Relaxed structures: Pnma GeS(100) on F-43m BeTe(110)

7 cells of GeS(100) on 5 of BeTe(110), with [011] along [001]; the film is strained by +4.0% and −2.5% in the plane and −0.2% along its normal. The learned potential PET-MAD placed the film on the substrate, for up to three pairs of terminations. DFT then relaxed up to 6 Å on each side of the interface, with the rest of the substrate held and the rest of the film rigid, and the same atoms of each slab alone.

The interface (50 Be, 70 Ge, 70 S and 50 Te atoms), relaxed in r2SCAN+rVV10:
240
Lattice="0 5.6448 0 -19.9575 0 0 0 0 60.48" pbc="T T F"
Te -19.952 1.301 7.575
Te -15.961 1.301 7.575
Te -11.969 1.301 7.575
Te -7.978 1.301 7.575
Te -3.986 1.301 7.575
Be -17.957 2.413 8.216
Be -13.965 2.413 8.216
Be -9.974 2.413 8.216
Be -5.982 2.413 8.216
Be -1.99 2.413 8.216
Be -19.955 0.013 9.656
Be -15.964 0.013 9.656
Be -11.972 0.013 9.656
Be -7.981 0.013 9.656
Be -3.989 0.013 9.656
Te -17.959 4.237 9.739
Te -13.968 4.237 9.739
Te -9.976 4.237 9.739
Te -5.985 4.237 9.739
Te -1.993 4.237 9.739
Te -19.956 1.399 11.703
Te -15.964 1.399 11.703
Te -11.973 1.399 11.703
Te -7.981 1.399 11.703
Te -3.99 1.399 11.703
Be -17.96 2.812 11.729
Be -13.968 2.812 11.729
Be -9.977 2.812 11.729
Be -5.985 2.812 11.729
Be -1.994 2.812 11.729
Be -15.966 0 13.699
Be -11.975 0 13.699
Be -7.983 0 13.699
Be -3.991 0 13.699
Be 0 0 13.699
Te -17.962 4.234 13.699
Te -13.97 4.234 13.699
Te -9.979 4.234 13.699
Te -5.987 4.234 13.699
Te -1.996 4.234 13.699
Te -15.966 1.411 15.695
Te -11.975 1.411 15.695
Te -7.983 1.411 15.695
Te -3.991 1.411 15.695
Te 0 1.411 15.695
Be -17.962 2.822 15.695
Be -13.97 2.822 15.695
Be -9.979 2.822 15.695
Be -5.987 2.822 15.695
Be -1.996 2.822 15.695
Be -15.966 0 17.691
Be -11.975 0 17.691
Be -7.983 0 17.691
Be -3.991 0 17.691
Be 0 0 17.691
Te -17.962 4.234 17.691
Te -13.97 4.234 17.691
Te -9.979 4.234 17.691
Te -5.987 4.234 17.691
Te -1.996 4.234 17.691
Te -15.966 1.411 19.687
Te -11.975 1.411 19.687
Te -7.983 1.411 19.687
Te -3.991 1.411 19.687
Te 0 1.411 19.687
Be -17.962 2.822 19.687
Be -13.97 2.822 19.687
Be -9.979 2.822 19.687
Be -5.987 2.822 19.687
Be -1.996 2.822 19.687
Te -17.964 4.225 21.687
Te -13.971 4.223 21.684
Te -9.979 4.223 21.687
Te -5.988 4.225 21.686
Te -1.998 4.225 21.687
Be -15.968 5.637 21.664
Be -11.974 5.637 21.663
Be -7.985 5.639 21.665
Be -3.992 5.64 21.667
Be -0.002 5.64 21.667
Te -15.97 1.419 23.664
Te -11.972 1.418 23.662
Te -7.988 1.42 23.664
Te -3.994 1.423 23.668
Te 0 1.426 23.665
Be -17.965 2.836 23.722
Be -13.97 2.822 23.707
Be -9.98 2.838 23.725
Be -5.993 2.83 23.716
Be -1.995 2.836 23.721
Be -19.948 5.284 25.223
Be -15.972 5.264 25.21
Be -11.968 5.261 25.205
Be -7.992 5.264 25.208
Be -3.999 5.269 25.213
Te -17.964 4.126 25.805
Te -13.971 4.126 25.782
Te -9.981 4.124 25.815
Te -5.996 4.125 25.794
Te -1.99 4.148 25.79
Ge -5.171 0.574 29.091
Ge -10.898 1.422 29.056
Ge -16.581 2.228 29.082
Ge -7.999 3.835 29.101
Ge -19.424 5.443 29.053
Ge -2.383 3.035 29.159
Ge -13.76 4.667 29.18
S -2.728 0.586 29.338
S -8.437 1.429 29.299
S -19.859 3.056 29.318
S -16.965 5.455 29.348
S -14.134 2.239 29.36
S -5.545 3.824 29.431
S -11.293 4.66 29.365
S -19.827 0.223 31.381
S -5.581 1.012 31.414
S -11.28 1.838 31.391
S -16.993 2.636 31.411
S -8.425 4.244 31.427
S -2.706 3.416 31.51
S -14.135 5.056 31.514
Ge -2.319 0.184 31.693
Ge -8.038 1.007 31.66
Ge -13.737 1.826 31.707
Ge -19.451 2.631 31.664
Ge -10.879 4.232 31.702
Ge -16.599 5.036 31.71
Ge -5.171 3.407 31.769
Ge -10.135 0.575 34.359
Ge -15.837 1.381 34.359
Ge -1.581 2.187 34.359
Ge -7.284 2.994 34.359
Ge -12.986 3.8 34.359
Ge -18.688 4.606 34.359
Ge -4.433 5.413 34.359
S -12.593 0.554 34.648
S -18.295 1.36 34.648
S -4.04 2.167 34.648
S -9.742 2.973 34.648
S -15.444 3.779 34.648
S -1.189 4.586 34.648
S -6.891 5.392 34.648
S -9.736 0.153 36.715
S -15.438 0.96 36.715
S -1.183 1.766 36.715
S -6.885 2.572 36.715
S -12.587 3.379 36.715
S -18.289 4.185 36.715
S -4.034 4.992 36.715
Ge -7.281 0.176 37.004
Ge -12.983 0.982 37.004
Ge -18.685 1.789 37.004
Ge -4.429 2.595 37.004
Ge -10.132 3.401 37.004
Ge -15.834 4.208 37.004
Ge -1.578 5.014 37.004
Ge -5.16 0.549 39.616
Ge -10.863 1.355 39.616
Ge -16.565 2.162 39.616
Ge -2.309 2.968 39.616
Ge -8.012 3.775 39.616
Ge -13.714 4.581 39.616
Ge -19.416 5.387 39.616
S -2.701 0.568 39.898
S -8.403 1.374 39.898
S -14.105 2.181 39.898
S -19.807 2.987 39.898
S -5.552 3.793 39.898
S -11.254 4.6 39.898
S -16.956 5.406 39.898
S -19.807 0.17 41.969
S -5.551 0.976 41.969
S -11.254 1.783 41.969
S -16.956 2.589 41.969
S -2.7 3.396 41.969
S -8.403 4.202 41.969
S -14.105 5.008 41.969
Ge -2.307 0.146 42.255
Ge -8.009 0.952 42.255
Ge -13.711 1.759 42.255
Ge -19.413 2.565 42.255
Ge -5.158 3.372 42.255
Ge -10.86 4.178 42.255
Ge -16.562 4.984 42.255
Ge -10.135 0.575 44.86
Ge -15.837 1.381 44.86
Ge -1.581 2.187 44.86
Ge -7.284 2.994 44.86
Ge -12.986 3.8 44.86
Ge -18.688 4.606 44.86
Ge -4.433 5.413 44.86
S -12.593 0.554 45.148
S -18.295 1.36 45.148
S -4.04 2.167 45.148
S -9.742 2.973 45.148
S -15.444 3.779 45.148
S -1.189 4.586 45.148
S -6.891 5.392 45.148
S -9.736 0.153 47.215
S -15.438 0.96 47.215
S -1.183 1.766 47.215
S -6.885 2.572 47.215
S -12.587 3.379 47.215
S -18.289 4.185 47.215
S -4.034 4.992 47.215
Ge -7.281 0.176 47.504
Ge -12.983 0.982 47.504
Ge -18.685 1.789 47.504
Ge -4.429 2.595 47.504
Ge -10.132 3.401 47.504
Ge -15.834 4.208 47.504
Ge -1.578 5.014 47.504
Ge -5.234 0.634 50.236
Ge -10.936 1.44 50.236
Ge -16.638 2.247 50.236
Ge -2.382 3.053 50.236
Ge -8.085 3.859 50.236
Ge -13.787 4.666 50.236
Ge -19.489 5.472 50.236
S -2.769 0.648 50.515
S -8.471 1.454 50.515
S -14.173 2.261 50.515
S -19.875 3.067 50.515
S -5.62 3.873 50.515
S -11.322 4.68 50.515
S -17.024 5.486 50.515
S -19.884 0.255 52.56
S -5.629 1.061 52.56
S -11.331 1.868 52.56
S -17.033 2.674 52.56
S -2.778 3.481 52.56
S -8.48 4.287 52.56
S -14.182 5.093 52.56
Ge -2.391 0.246 52.842
Ge -8.093 1.052 52.842
Ge -13.795 1.859 52.842
Ge -19.497 2.665 52.842
Ge -5.242 3.472 52.842
Ge -10.944 4.278 52.842
Ge -16.646 5.084 52.842

The strained slab of Pnma GeS(100) alone (70 Ge and 70 S atoms), relaxed in r2SCAN+rVV10:
140
Lattice="0 5.6448 0 -19.9575 0 0 0 0 38.4" pbc="T T F"
Ge -5.144 1.015 7.293
Ge -10.887 1.114 7.328
Ge -2.292 3.238 7.315
Ge -8.025 4.212 7.298
Ge -19.418 5.527 7.341
Ge -16.589 2.197 7.353
Ge -13.756 4.504 7.354
S -8.451 0.944 7.572
S -2.717 0.87 7.602
S -14.163 2.128 7.632
S -19.826 3.148 7.628
S -5.579 4.307 7.564
S -11.335 4.402 7.612
S -16.991 5.461 7.637
S -5.57 1.453 9.617
S -2.731 3.677 9.634
S -8.419 3.784 9.622
S -19.835 0.313 9.668
S -11.304 1.587 9.664
S -16.991 2.633 9.684
S -14.147 4.951 9.687
Ge -2.309 0.398 9.935
Ge -8.001 1.385 9.904
Ge -5.162 3.809 9.895
Ge -10.851 3.95 9.947
Ge -13.733 1.684 9.969
Ge -19.424 2.69 9.967
Ge -16.58 5.014 9.978
Ge -10.093 0.548 12.663
Ge -15.796 1.354 12.663
Ge -1.54 2.16 12.663
Ge -7.242 2.967 12.663
Ge -12.944 3.773 12.663
Ge -18.646 4.58 12.663
Ge -4.391 5.386 12.663
S -12.552 0.527 12.951
S -18.254 1.333 12.951
S -3.999 2.14 12.951
S -9.701 2.946 12.951
S -15.403 3.753 12.951
S -1.148 4.559 12.951
S -6.85 5.365 12.951
S -9.694 0.126 15.018
S -15.397 0.933 15.018
S -1.141 1.739 15.018
S -6.843 2.546 15.018
S -12.546 3.352 15.018
S -18.248 4.158 15.018
S -3.992 4.965 15.018
Ge -7.239 0.149 15.307
Ge -12.941 0.955 15.307
Ge -18.643 1.762 15.307
Ge -4.388 2.568 15.307
Ge -10.09 3.375 15.307
Ge -15.792 4.181 15.307
Ge -1.537 4.987 15.307
Ge -5.119 0.522 17.92
Ge -10.821 1.329 17.92
Ge -16.523 2.135 17.92
Ge -2.268 2.941 17.92
Ge -7.97 3.748 17.92
Ge -13.672 4.554 17.92
Ge -19.375 5.361 17.92
S -2.659 0.541 18.202
S -8.361 1.347 18.202
S -14.063 2.154 18.202
S -19.766 2.96 18.202
S -5.51 3.767 18.202
S -11.213 4.573 18.202
S -16.915 5.38 18.202
S -19.765 0.143 20.273
S -5.51 0.95 20.273
S -11.212 1.756 20.273
S -16.914 2.562 20.273
S -2.659 3.369 20.273
S -8.361 4.175 20.273
S -14.063 4.981 20.273
Ge -2.265 0.119 20.559
Ge -7.967 0.925 20.559
Ge -13.669 1.732 20.559
Ge -19.372 2.538 20.559
Ge -5.116 3.345 20.559
Ge -10.819 4.151 20.559
Ge -16.521 4.957 20.559
Ge -10.093 0.548 23.164
Ge -15.796 1.354 23.164
Ge -1.54 2.16 23.164
Ge -7.242 2.967 23.164
Ge -12.944 3.773 23.164
Ge -18.646 4.58 23.164
Ge -4.391 5.386 23.164
S -12.552 0.527 23.452
S -18.254 1.333 23.452
S -3.999 2.14 23.452
S -9.701 2.946 23.452
S -15.403 3.753 23.452
S -1.148 4.559 23.452
S -6.85 5.365 23.452
S -9.694 0.126 25.519
S -15.397 0.933 25.519
S -1.141 1.739 25.519
S -6.843 2.546 25.519
S -12.546 3.352 25.519
S -18.248 4.158 25.519
S -3.992 4.965 25.519
Ge -7.239 0.149 25.808
Ge -12.941 0.955 25.808
Ge -18.643 1.762 25.808
Ge -4.388 2.568 25.808
Ge -10.09 3.375 25.808
Ge -15.792 4.181 25.808
Ge -1.537 4.987 25.808
Ge -5.192 0.607 28.539
Ge -10.894 1.413 28.539
Ge -16.596 2.22 28.539
Ge -2.341 3.026 28.539
Ge -8.043 3.833 28.539
Ge -13.745 4.639 28.539
Ge -19.448 5.445 28.539
S -2.728 0.621 28.818
S -8.43 1.427 28.818
S -14.132 2.234 28.818
S -19.834 3.04 28.818
S -5.579 3.847 28.818
S -11.281 4.653 28.818
S -16.983 5.46 28.818
S -19.843 0.228 30.863
S -5.588 1.035 30.863
S -11.29 1.841 30.863
S -16.992 2.647 30.863
S -2.737 3.454 30.863
S -8.439 4.26 30.863
S -14.141 5.067 30.863
Ge -2.349 0.219 31.145
Ge -8.051 1.026 31.145
Ge -13.754 1.832 31.145
Ge -19.456 2.638 31.145
Ge -5.2 3.445 31.145
Ge -10.902 4.251 31.145
Ge -16.605 5.058 31.145
